Relaxed structures from a DFT study of an O vacancy in amorphous In2O3

They can include metastable forms and reference structures, such as a clean host or a free molecule. Learned potentials proposed many of the starting structures, and made any amorphous part.

A periodic cell (In72O107), relaxed in HSE06:
179
Lattice="13.4333 0 0 0 13.4333 0 0 0 13.4333" pbc="T T T"
O 11.92 0.396 0.133
In 9.876 6.787 0.155
O 5.594 7.595 0.25
In 1.929 10.79 0.229
O 6.838 3.073 0.266
In 7.535 1.149 0.368
O 1.061 3.976 0.404
In 9.832 10.216 0.408
O 3.983 4.72 0.705
In 12.524 4.785 0.819
In 12.546 11.902 0.864
O 3.058 12.367 0.925
O 11.146 8.373 1.02
O 0.484 9.569 1.136
In 7.986 4.435 1.332
O 5.971 13.391 1.325
In 2.733 2.868 1.392
O 1.112 1.4 1.452
In 7.282 8.401 1.497
O 6.012 10.152 1.518
In 10.527 1.227 1.61
O 3.354 9.643 1.647
O 12.049 2.86 1.671
O 8.401 6.589 1.729
In 7.444 11.815 1.828
O 0.102 6.494 1.938
O 10.891 5.43 1.973
O 10.91 11.315 2.025
In 4.896 6.236 2.056
In 1.864 8.239 2.101
O 8.569 9.947 2.132
O 8.624 0.306 2.165
O 9.194 3.037 2.38
O 0.375 12.112 2.523
O 6.365 4.901 2.618
In 2.116 13.222 2.607
In 11.578 7.224 2.742
O 3.556 1.438 2.787
O 3 6.612 2.785
In 4.66 10.486 3.14
In 13.403 2.133 3.184
O 1.839 3.523 3.191
O 11.751 0.719 3.274
O 6.294 7.636 3.279
In 5.284 0.4 3.37
O 6.429 2.124 3.436
In 1.253 5.508 3.428
In 10.143 10.071 3.539
In 10.717 3.923 3.571
O 6.307 11.909 3.636
O 3.58 12.184 3.847
In 8.353 1.587 3.926
O 9.975 7.968 3.927
In 8.152 6.759 4.029
O 1.377 8.828 4.046
In 12.458 12.418 4.102
O 12.718 3.841 4.272
O 1.191 0.864 4.443
In 6.06 3.969 4.458
O 12.491 7.026 4.541
O 11.96 10.487 4.546
In 2.994 2.342 4.631
O 9.558 5.265 4.776
O 10.028 2.356 4.894
O 4.655 9.375 4.877
O 9.027 10.811 5.061
O 4.152 4.03 5.196
In 13.022 8.914 5.226
O 1.483 5.569 5.402
O 7.826 0.276 5.485
O 4.58 0.957 5.452
O 6.776 5.763 5.454
In 7.253 11.745 5.501
In 5.847 7.796 5.642
In 2.727 8.847 5.572
In 10.818 6.684 5.818
O 7.242 2.978 5.896
O 7.989 8.045 5.964
In 3.641 12.317 5.975
In 0.186 4.123 6.248
O 12.367 13.094 6.163
O 1.955 2.744 6.423
In 10.903 1.509 6.498
In 3.204 5.286 6.541
O 3.822 7.302 6.531
In 0.658 0.817 6.605
In 8.467 4.373 6.64
O 2.48 10.664 6.573
In 6.408 1.202 6.674
O 11.232 8.565 6.668
In 9.306 9.607 6.733
O 5.523 11.997 6.718
O 0.845 8.531 6.806
O 12.264 5.558 6.935
O 12.711 2.393 7.084
O 2.499 0.063 7.232
O 9.553 5.967 7.435
O 7.777 10.973 7.443
In 3.25 1.859 7.823
O 9.905 3.129 7.771
O 1.491 5.194 7.893
O 6.02 8.16 7.86
In 0.387 6.906 7.992
O 10.338 0.262 8.079
O 5.236 2.193 8.14
In 7.793 7.082 8.069
O 10.429 10.912 8.151
In 1.543 10.072 8.337
In 12.032 12.274 8.302
In 5.979 10.695 8.422
O 7.562 0.703 8.521
In 11.059 4.821 8.491
O 7.327 4.983 8.608
O 4.053 5.255 8.585
In 4.137 7.761 8.725
O 9.17 8.506 8.653
O 0.16 0.328 8.751
In 11.326 8.848 8.812
In 8.862 12.135 8.796
O 12.942 10.319 8.874
O 2.004 8.096 9.114
O 4.257 9.88 9.145
In 9.313 1.712 9.304
In 5.57 4.055 9.309
O 12.234 6.959 9.303
O 2.165 2.602 9.407
O 12.825 4.111 9.517
In 12.98 2.1 9.65
In 2.242 4.722 9.744
O 5.564 12.35 9.773
O 1.913 11.369 9.885
In 6.115 0.902 10.023
O 7.608 10.521 10.178
O 10.342 5.028 10.463
O 12.158 12.461 10.493
O 11.058 1.727 10.601
O 7.6 7.141 10.566
In 3.848 11.354 10.644
O 5.026 2.506 10.71
O 8.388 2.951 10.688
In 8.228 5.06 10.701
O 8.945 13.042 10.668
O 4.048 7.311 10.806
In 8.771 8.902 10.753
O 10.8 9.208 10.809
In 0.908 12.902 10.792
In 12.456 5.578 10.99
O 1.159 5.965 11.089
In 12.428 10.497 11.181
In 2.878 1.98 11.296
O 6.12 4.94 11.318
In 2.056 8.091 11.261
O 3.159 13.32 11.394
O 0.707 1.496 11.462
O 3.159 4.128 11.557
O 0.146 8.862 11.612
In 7.186 11.913 11.645
In 5.834 6.95 11.681
In 10.684 13.31 11.837
In 10.136 3.208 11.962
O 6.422 0.423 12.097
O 3.041 9.819 12.136
O 5.232 11.312 12.358
O 12.119 3.667 12.463
In 5.144 3.567 12.645
O 0.452 11.762 12.583
O 11.165 11.293 12.717
O 11.941 6.378 12.842
O 9.023 4.958 12.886
In 2.274 5.413 12.954
O 8.717 8.54 12.958
O 9.532 1.485 13.125
O 3.812 1.945 13.246
In 4.511 13.293 13.188
In 13.27 2.028 13.318
O 1.868 7.388 13.373
In 13.081 8.05 13.427
In 4.698 9.575 13.429
O 8.319 11.718 13.364

A periodic cell (In72O107), relaxed in r2SCAN:
179
Lattice="13.4333 0 0 0 13.4333 0 0 0 13.4333" pbc="T T T"
In 13.103 8.089 0.049
In 2.074 10.772 0.129
O 11.942 0.348 0.173
O 6.816 3.078 0.248
In 7.551 1.151 0.329
In 9.989 6.749 0.309
O 5.613 7.376 0.315
O 1.1 3.968 0.391
In 9.889 10.161 0.412
O 3.97 4.685 0.709
In 12.598 4.794 0.897
In 12.651 11.829 0.897
O 3.032 12.409 0.93
O 0.567 9.638 1.114
O 11.241 8.368 1.188
In 8.009 4.393 1.31
O 6.002 13.391 1.293
In 2.722 2.828 1.363
In 7.323 8.357 1.384
O 6.095 10.134 1.435
O 1.09 1.364 1.463
O 3.482 9.632 1.488
In 10.543 1.209 1.619
O 12.069 2.856 1.666
O 8.429 6.526 1.746
In 7.501 11.786 1.786
In 5.016 6.215 2.005
O 0.256 6.463 1.993
In 1.99 8.261 2.018
O 8.635 0.282 2.144
O 11.021 5.503 2.124
O 8.639 9.901 2.111
O 11 11.359 2.165
O 9.234 3.018 2.382
O 0.347 12.133 2.628
In 2.111 13.195 2.64
O 3.565 1.421 2.735
O 6.497 4.926 2.695
O 3.18 6.693 2.79
In 11.828 7.252 2.973
In 4.71 10.441 3.06
In 13.389 2.103 3.206
O 1.796 3.475 3.16
O 6.318 7.69 3.245
In 5.307 0.399 3.314
In 1.579 5.491 3.342
O 11.675 0.778 3.362
O 6.456 2.144 3.365
In 10.191 9.937 3.541
In 10.688 3.928 3.635
O 6.319 11.882 3.572
O 3.617 12.157 3.829
In 8.359 1.576 3.918
In 8.05 6.624 3.949
O 9.955 7.812 4
O 1.469 8.816 3.961
In 12.263 12.363 4.063
O 12.649 3.751 4.341
O 1.256 0.914 4.483
In 6.022 3.924 4.484
In 2.995 2.33 4.604
O 11.891 10.471 4.72
O 9.431 5.186 4.84
O 4.033 4.173 4.921
O 4.704 9.408 4.893
O 9.935 2.421 5.001
In 13 8.766 5.006
O 8.991 10.721 4.987
O 4.6 1.016 5.343
O 1.349 5.731 5.314
O 7.861 0.243 5.444
In 7.255 11.718 5.427
O 6.649 5.759 5.455
In 5.861 7.777 5.642
In 2.739 8.923 5.553
In 10.482 6.753 5.891
O 7.125 2.921 5.964
O 8.046 7.931 6.014
In 3.642 12.441 5.962
O 12.348 13.158 6.137
In 0.13 4.2 6.215
O 1.974 2.97 6.367
In 3.09 5.277 6.446
In 10.938 1.509 6.509
O 2.47 10.774 6.53
In 0.674 0.836 6.621
O 3.767 7.302 6.565
In 6.386 1.042 6.695
In 8.45 4.233 6.718
O 11.205 8.509 6.71
O 0.793 8.632 6.678
In 9.272 9.609 6.727
O 5.563 12.221 6.718
O 12.153 5.667 6.782
O 2.583 0.291 7.215
O 12.75 2.436 7.162
O 7.752 10.991 7.353
O 9.47 5.895 7.545
In 3.259 2.172 7.841
O 9.954 3.109 7.838
O 1.395 5.377 7.837
In 0.26 7.069 7.926
O 5.997 8.179 7.853
O 10.373 0.261 8.091
O 10.411 10.915 8.101
O 5.277 2.012 8.207
In 7.753 7.051 8.152
O 3.813 4.473 8.327
In 1.457 10.165 8.26
In 12.015 12.26 8.289
In 6.009 10.783 8.415
O 7.616 0.638 8.522
In 11.105 4.859 8.489
O 7.26 4.891 8.587
O 0.151 0.265 8.729
In 4.065 7.962 8.663
O 9.059 8.58 8.67
In 8.867 12.145 8.803
In 11.169 8.854 8.883
O 12.874 10.271 8.904
O 1.915 8.203 9.045
O 4.201 10.025 8.997
In 5.546 4 9.319
O 12.136 6.939 9.291
In 9.356 1.657 9.377
O 1.927 2.549 9.397
O 12.914 4.175 9.515
In 13.026 2.115 9.59
In 2.012 4.681 9.679
O 5.539 12.367 9.782
O 1.859 11.369 9.866
In 6.13 0.913 10.003
O 7.723 10.73 10.03
O 7.705 7.005 10.425
O 10.371 4.966 10.483
O 12.135 12.437 10.511
O 11.137 1.756 10.628
O 3.957 7.107 10.585
In 3.807 11.4 10.61
O 4.981 2.495 10.728
O 8.372 2.916 10.73
In 8.226 5.005 10.723
O 9.009 13.152 10.675
In 0.874 12.906 10.801
In 8.518 8.934 10.859
O 10.631 9.276 10.873
In 12.422 5.592 11.04
O 1.114 6.008 11.089
In 2.029 8.074 11.192
In 12.397 10.459 11.176
In 2.818 1.992 11.265
O 6.075 4.988 11.294
O 3.084 13.344 11.364
O 0.662 1.494 11.482
O 3.09 4.133 11.466
In 5.83 7.076 11.555
O 0.092 8.801 11.598
In 7.1 11.877 11.639
O 6.338 9.072 11.698
In 10.706 13.295 11.879
In 10.189 3.216 11.974
O 3.112 9.754 12.011
O 6.454 0.451 12.069
O 5.11 11.499 12.38
O 12.162 3.723 12.493
In 5.126 3.601 12.611
O 0.504 11.722 12.569
O 11.244 11.25 12.801
O 9.098 4.93 12.93
In 2.29 5.415 12.907
O 11.988 6.39 12.924
O 9.564 1.504 13.142
O 8.825 8.44 13.051
O 3.795 1.965 13.204
In 4.923 9.545 13.205
In 4.484 13.356 13.195
In 13.253 2.021 13.329
O 8.36 11.671 13.299
O 1.896 7.399 13.355

A periodic cell (In72O107), relaxed in HSE06:
179
Lattice="13.4333 0 0 0 13.4333 0 0 0 13.4333" pbc="T T T"
In 13.124 8.062 0.053
O 11.934 0.363 0.154
O 6.831 3.078 0.234
In 2.065 10.759 0.15
In 7.555 1.155 0.324
In 9.997 6.751 0.315
O 5.624 7.382 0.313
O 1.099 3.958 0.382
In 9.898 10.176 0.448
O 3.965 4.671 0.673
In 12.596 4.787 0.892
In 12.627 11.866 0.888
O 3.03 12.398 0.93
O 0.61 9.58 1.122
O 11.265 8.333 1.18
In 8.011 4.395 1.306
O 6.003 13.4 1.292
In 2.723 2.817 1.351
In 7.335 8.358 1.386
O 6.094 10.134 1.45
O 1.096 1.366 1.453
O 3.499 9.627 1.498
In 10.543 1.236 1.607
O 12.083 2.848 1.649
O 8.44 6.512 1.75
In 7.485 11.786 1.792
In 5.028 6.214 1.978
O 0.263 6.432 1.991
In 2.024 8.246 2.017
O 8.639 0.296 2.136
O 11.043 5.493 2.14
O 8.632 9.908 2.134
O 11 11.292 2.125
O 9.24 3.038 2.387
O 6.455 4.886 2.647
O 0.35 12.132 2.603
In 2.113 13.191 2.631
O 3.561 1.412 2.735
O 3.186 6.658 2.749
In 11.834 7.247 2.966
O 1.814 3.471 3.145
In 4.716 10.432 3.075
In 13.387 2.096 3.189
O 6.344 7.667 3.211
In 5.306 0.409 3.315
O 11.702 0.737 3.302
In 1.587 5.479 3.326
O 6.462 2.136 3.394
In 10.184 9.945 3.568
O 6.316 11.894 3.581
In 10.679 3.938 3.653
O 3.603 12.137 3.836
In 8.366 1.57 3.903
In 8.073 6.657 3.957
O 9.962 7.819 4.007
O 1.513 8.799 3.966
In 12.309 12.369 4.076
O 12.639 3.724 4.332
O 1.244 0.916 4.467
In 6.024 3.936 4.468
In 2.987 2.328 4.601
O 11.922 10.471 4.683
O 9.442 5.199 4.859
O 4.71 9.358 4.877
O 9.961 2.373 4.964
O 4.048 4.143 4.966
In 13.033 8.762 4.958
O 8.987 10.729 5.013
O 4.59 1.013 5.333
O 1.358 5.687 5.294
O 7.833 0.272 5.444
O 6.659 5.766 5.406
In 7.265 11.75 5.433
In 2.75 8.919 5.571
In 5.86 7.749 5.667
In 10.482 6.766 5.906
O 7.12 2.958 5.971
O 8.03 7.944 6.023
In 3.63 12.443 5.954
O 12.352 13.165 6.128
In 0.117 4.2 6.195
O 1.963 2.955 6.364
In 10.934 1.523 6.514
In 3.08 5.271 6.451
In 0.658 0.851 6.614
O 3.728 7.296 6.574
O 2.505 10.748 6.569
In 6.375 1.086 6.685
In 8.429 4.259 6.741
O 11.142 8.526 6.731
O 0.763 8.629 6.672
O 5.55 12.234 6.698
O 12.141 5.66 6.783
In 9.233 9.614 6.752
O 12.741 2.443 7.134
O 2.561 0.294 7.179
O 7.734 11.023 7.369
O 9.462 5.903 7.555
In 3.245 2.159 7.831
O 9.941 3.12 7.827
O 1.382 5.38 7.833
O 5.968 8.025 7.841
In 0.266 7.072 7.929
O 10.369 0.277 8.084
O 10.397 10.938 8.113
O 5.254 2.018 8.201
In 7.761 7.05 8.189
O 3.796 4.475 8.333
In 1.425 10.166 8.263
In 12.002 12.273 8.304
In 5.989 10.908 8.418
O 7.606 0.657 8.534
In 11.1 4.853 8.486
O 7.251 4.885 8.607
O 0.127 0.275 8.721
In 4.065 7.972 8.673
O 9.027 8.603 8.693
In 8.868 12.155 8.823
In 11.151 8.86 8.875
O 12.858 10.284 8.902
O 4.284 10.014 9.041
O 1.923 8.23 9.052
In 5.524 4.018 9.321
O 12.146 6.956 9.282
In 9.359 1.666 9.375
O 1.935 2.53 9.396
O 12.9 4.157 9.515
In 13.029 2.104 9.609
In 1.989 4.657 9.664
O 1.874 11.388 9.844
O 5.486 12.42 9.785
In 6.131 0.93 10.007
O 7.71 10.77 10.058
O 10.377 4.978 10.473
O 7.717 7.006 10.455
O 12.158 12.426 10.523
O 11.14 1.759 10.621
O 3.966 7.144 10.599
In 3.8 11.396 10.622
O 4.997 2.507 10.726
O 8.41 2.935 10.728
In 8.227 5.009 10.74
O 9.038 13.172 10.669
In 0.876 12.886 10.823
In 8.505 8.953 10.874
O 10.618 9.283 10.851
In 12.421 5.594 11.026
O 1.11 5.999 11.062
In 2.03 8.074 11.201
In 12.37 10.445 11.186
In 2.824 1.982 11.261
O 6.068 4.997 11.296
O 3.066 4.112 11.443
O 3.073 13.339 11.383
O 0.666 1.477 11.482
In 5.831 7.084 11.561
O 0.101 8.82 11.621
O 6.365 9.067 11.737
In 7.102 11.886 11.672
In 10.725 13.308 11.862
In 10.197 3.221 11.971
O 3.111 9.762 12.033
O 6.468 0.448 12.067
O 5.114 11.504 12.377
O 12.16 3.715 12.492
In 5.135 3.596 12.611
O 0.502 11.714 12.597
O 11.227 11.26 12.792
O 9.108 4.938 12.932
In 2.283 5.389 12.884
O 11.998 6.377 12.915
O 9.564 1.52 13.145
O 8.852 8.456 13.076
O 3.804 1.958 13.197
In 4.932 9.557 13.214
In 4.478 13.349 13.203
In 13.26 2.025 13.324
O 1.901 7.364 13.334
O 8.346 11.665 13.322

A periodic cell (In72O107), relaxed in r2SCAN:
179
Lattice="13.4333 0 0 0 13.4333 0 0 0 13.4333" pbc="T T T"
In 13.076 8.074 0.038
O 11.988 0.36 0.141
In 9.73 10.031 0.109
In 9.907 6.664 0.211
In 2.027 10.798 0.162
In 7.549 1.113 0.257
O 6.729 2.973 0.381
O 1.061 3.982 0.387
O 5.496 7.463 0.466
O 3.921 4.69 0.735
In 12.554 4.779 0.828
In 12.613 11.812 0.913
O 2.992 12.456 0.915
O 11.15 8.412 1.048
O 0.485 9.671 1.126
O 5.976 13.414 1.295
O 1.113 1.443 1.45
In 2.745 2.917 1.396
In 7.898 4.378 1.354
In 7.248 8.316 1.478
O 3.406 9.67 1.53
O 6.071 10.133 1.495
In 10.58 1.129 1.609
O 12.046 2.854 1.66
In 7.474 11.78 1.742
O 8.396 6.533 1.79
O 0.12 6.53 1.937
O 10.916 5.433 1.975
O 8.671 9.911 1.953
O 8.626 0.232 2.11
In 4.862 6.183 2.075
In 1.92 8.278 2.068
O 10.982 11.707 2.299
O 9.195 2.963 2.393
O 0.312 12.248 2.612
In 2.098 13.266 2.622
O 6.328 4.86 2.698
O 3.559 1.507 2.763
In 11.61 7.222 2.767
O 2.994 6.643 2.869
In 4.671 10.504 3.064
In 13.407 2.192 3.187
O 1.779 3.583 3.226
In 5.285 0.438 3.305
O 6.328 7.65 3.374
In 10.184 10.058 3.406
O 11.567 0.952 3.513
In 10.697 3.879 3.549
In 1.217 5.594 3.535
O 6.336 11.929 3.574
O 6.497 2.133 3.662
O 3.569 12.173 3.791
In 8.425 1.474 3.851
O 10.021 7.972 3.931
In 8.184 6.737 4.043
O 1.367 8.795 4.02
In 12.195 12.423 4.022
O 12.647 3.835 4.34
O 1.218 0.961 4.448
O 11.957 10.411 4.516
In 6.049 3.959 4.595
O 12.562 6.954 4.555
In 2.971 2.341 4.711
O 9.601 5.267 4.731
O 4.671 9.455 4.862
O 9.057 10.77 4.952
O 9.701 2.589 5.149
O 4.078 4.091 5.109
O 4.536 0.903 5.308
In 13.02 8.887 5.261
In 7.304 11.734 5.412
O 7.918 0.282 5.507
O 1.409 5.58 5.539
O 6.852 5.706 5.501
In 2.74 8.865 5.533
In 5.875 7.83 5.591
In 10.864 6.633 5.832
O 8.018 8.007 5.925
In 3.625 12.351 5.931
O 12.255 13.079 6.125
In 0.151 4.059 6.309
In 0.587 0.763 6.528
In 10.807 1.466 6.499
O 6.783 3.089 6.514
In 8.592 4.16 6.538
O 3.845 7.323 6.499
O 2.454 10.687 6.523
In 6.279 0.97 6.65
O 1.936 2.78 6.567
In 3.185 5.269 6.561
O 11.269 8.509 6.699
In 9.331 9.569 6.66
O 5.563 12.149 6.686
O 0.875 8.505 6.816
O 12.298 5.534 7.02
O 12.644 2.326 7.087
O 2.42 0.058 7.167
O 7.783 10.954 7.314
O 9.561 5.878 7.368
O 6.073 8.228 7.811
O 9.916 3.055 7.886
In 0.378 6.872 8.031
In 7.802 6.976 8.045
O 10.334 0.233 8.121
O 4.972 1.747 8.124
O 1.657 5.262 8.129
O 10.425 10.879 8.089
In 2.855 1.774 8.267
In 1.516 10.085 8.302
In 12.009 12.243 8.304
O 4.332 5.145 8.358
In 6.016 10.707 8.37
O 7.522 0.649 8.517
In 5.785 3.689 8.522
In 10.979 4.835 8.569
O 7.456 4.875 8.623
In 4.18 7.891 8.646
O 9.134 8.496 8.598
O 0.146 0.32 8.743
In 8.854 12.101 8.779
In 11.228 8.835 8.89
O 12.902 10.281 8.914
O 4.205 9.965 9.012
O 2.016 8.129 9.113
In 9.237 1.628 9.401
O 12.212 6.968 9.366
O 12.765 4.081 9.482
In 12.787 2.059 9.599
O 5.545 12.309 9.779
In 2.791 5.266 9.853
O 1.867 11.369 9.865
In 6.007 0.907 9.979
O 7.686 10.664 9.973
O 7.596 7.013 10.312
O 5.233 2.761 10.52
O 12.125 12.465 10.519
O 10.297 5.03 10.555
O 3.948 7.015 10.626
In 3.809 11.367 10.622
O 11.018 1.702 10.664
In 8.108 4.981 10.736
In 8.488 8.864 10.712
O 8.952 13.086 10.66
O 8.369 2.895 10.807
In 0.905 12.934 10.799
O 10.581 9.345 10.878
In 12.503 5.524 11.01
In 2.889 2.054 11.086
O 1.193 6.035 11.146
In 2.001 8.126 11.249
In 12.387 10.498 11.191
O 0.701 1.586 11.344
O 3.1 13.358 11.338
O 3.173 4.152 11.533
O 0.064 8.838 11.61
In 7.021 11.85 11.561
In 5.852 7.104 11.669
O 6.229 9.103 11.71
O 6.341 5.164 11.904
In 10.65 13.28 11.887
O 6.383 0.449 12.034
In 10.148 3.221 11.998
O 3.075 9.775 12.047
O 12.16 3.676 12.444
O 5.07 11.51 12.417
In 5.18 3.597 12.554
O 0.475 11.745 12.558
O 11.972 6.374 12.864
O 8.704 8.294 12.921
O 11.196 11.248 12.851
O 9.088 4.821 13.03
In 2.268 5.444 12.991
O 9.57 1.43 13.145
O 3.761 2.013 13.105
O 8.283 11.643 13.218
In 4.444 13.402 13.179
In 13.31 2.024 13.27
In 4.873 9.565 13.267
O 1.873 7.446 13.406

A periodic cell (In72O107), relaxed in HSE06:
179
Lattice="13.4333 0 0 0 13.4333 0 0 0 13.4333" pbc="T T T"
In 13.066 8.064 0.042
O 11.953 0.377 0.14
In 9.89 6.691 0.209
In 9.704 10.044 0.169
In 2.001 10.784 0.181
In 7.53 1.123 0.263
O 6.733 2.991 0.351
O 1.034 3.962 0.365
O 5.502 7.457 0.561
O 3.867 4.643 0.662
In 12.534 4.789 0.792
In 12.572 11.844 0.906
O 2.982 12.433 0.938
O 11.155 8.383 1.063
O 0.501 9.623 1.137
In 7.875 4.408 1.342
O 5.962 13.423 1.304
O 1.093 1.436 1.432
In 2.727 2.882 1.36
O 3.383 9.661 1.548
In 10.55 1.184 1.589
O 6.031 10.128 1.563
O 12.035 2.875 1.661
In 7.173 8.31 1.673
O 8.372 6.558 1.798
In 7.435 11.786 1.76
O 10.899 5.442 1.92
O 0.097 6.493 1.944
In 4.76 6.074 1.982
O 8.631 9.904 1.98
O 8.618 0.25 2.11
In 1.908 8.258 2.072
O 10.971 11.657 2.303
O 9.178 2.999 2.398
O 6.251 4.854 2.649
O 0.286 12.258 2.592
In 2.075 13.269 2.621
O 3.547 1.496 2.75
O 2.962 6.61 2.831
In 11.581 7.189 2.783
In 4.605 10.562 3.065
In 13.404 2.189 3.165
O 1.804 3.562 3.189
In 5.275 0.454 3.311
In 10.165 10.06 3.435
O 11.565 0.944 3.457
In 10.726 3.885 3.51
In 1.202 5.544 3.5
O 6.509 2.119 3.641
O 6.436 7.66 3.58
O 6.312 11.959 3.592
O 3.521 12.192 3.815
In 8.431 1.477 3.85
O 10.025 8.009 3.92
O 1.395 8.83 4.023
In 12.182 12.432 4.007
In 8.276 6.713 4.115
O 12.688 3.858 4.286
O 1.205 0.98 4.43
O 12.578 7.002 4.55
In 6.061 3.915 4.559
O 11.936 10.446 4.555
In 2.969 2.35 4.698
O 9.812 5.329 4.688
O 4.638 9.528 4.861
O 8.975 10.696 4.963
O 9.705 2.591 5.134
O 4.107 4.09 5.094
In 13.031 8.919 5.233
O 4.53 0.913 5.303
O 7.175 5.42 5.428
In 7.294 11.756 5.428
O 7.9 0.289 5.499
O 1.443 5.547 5.494
In 5.903 8.034 5.63
In 2.731 8.878 5.553
In 10.951 6.619 5.887
In 3.617 12.365 5.943
O 8.012 7.939 6.003
O 12.24 13.111 6.102
In 0.17 4.065 6.271
In 0.564 0.79 6.508
In 10.802 1.481 6.506
In 8.583 4.146 6.503
In 3.212 5.288 6.532
O 3.877 7.351 6.49
O 1.945 2.778 6.557
O 6.767 3.024 6.575
O 2.489 10.683 6.563
In 6.269 0.953 6.672
O 11.265 8.524 6.685
In 9.315 9.559 6.683
O 5.554 12.16 6.696
O 0.863 8.521 6.808
O 12.636 2.355 7.006
O 2.382 0.065 7.139
O 12.348 5.519 7.057
O 7.769 10.961 7.339
O 9.591 5.839 7.365
O 6.076 8.22 7.818
O 9.891 3.032 7.873
In 0.413 6.893 8.037
O 10.329 0.239 8.116
O 1.706 5.324 8.109
In 7.831 6.963 8.065
O 10.421 10.902 8.066
O 4.963 1.678 8.162
In 2.856 1.758 8.251
O 4.327 5.032 8.309
In 1.501 10.12 8.305
In 11.998 12.273 8.305
In 6.026 10.76 8.413
In 5.812 3.639 8.5
In 10.972 4.768 8.549
O 7.525 0.613 8.551
O 7.43 4.904 8.64
In 4.18 7.947 8.648
O 9.168 8.482 8.591
O 0.111 0.357 8.734
In 11.277 8.865 8.84
In 8.864 12.086 8.81
O 12.911 10.343 8.876
O 2.031 8.192 9.119
O 4.252 9.988 9.05
In 9.233 1.613 9.404
O 12.268 7.026 9.358
O 12.749 4.066 9.492
In 12.797 2.058 9.663
In 2.839 5.265 9.819
O 5.547 12.294 9.839
O 1.881 11.388 9.871
In 6.015 0.884 10.002
O 7.704 10.646 10.023
O 7.617 7.041 10.327
O 5.281 2.751 10.51
O 10.301 5.044 10.524
O 12.147 12.47 10.537
O 3.972 7.008 10.577
O 11.008 1.705 10.667
In 8.099 4.997 10.726
In 8.591 8.857 10.689
In 3.802 11.348 10.665
O 8.982 13.079 10.666
O 8.393 2.922 10.78
O 10.649 9.38 10.781
In 0.904 12.919 10.822
In 12.486 5.567 10.964
In 2.881 2.027 11.064
O 1.201 6.035 11.092
In 12.38 10.505 11.204
In 1.991 8.12 11.252
O 0.694 1.561 11.366
O 3.088 13.34 11.366
O 3.158 4.126 11.483
O 0.081 8.874 11.643
In 6.995 11.807 11.605
In 5.871 7.121 11.664
O 6.166 9.096 11.781
O 6.322 5.184 11.893
In 10.655 13.294 11.882
O 6.391 0.419 12.05
In 10.131 3.242 11.989
O 3.055 9.763 12.077
O 12.134 3.661 12.441
In 5.182 3.584 12.511
O 5.048 11.496 12.459
O 0.459 11.75 12.593
O 11.981 6.376 12.83
O 8.818 8.329 12.819
In 2.215 5.401 12.926
O 11.165 11.239 12.857
O 9.072 4.851 13.02
O 9.544 1.454 13.143
O 3.765 2 13.08
In 4.426 13.389 13.195
In 13.284 2.031 13.269
In 4.85 9.548 13.32
O 8.244 11.627 13.258
O 1.862 7.394 13.389
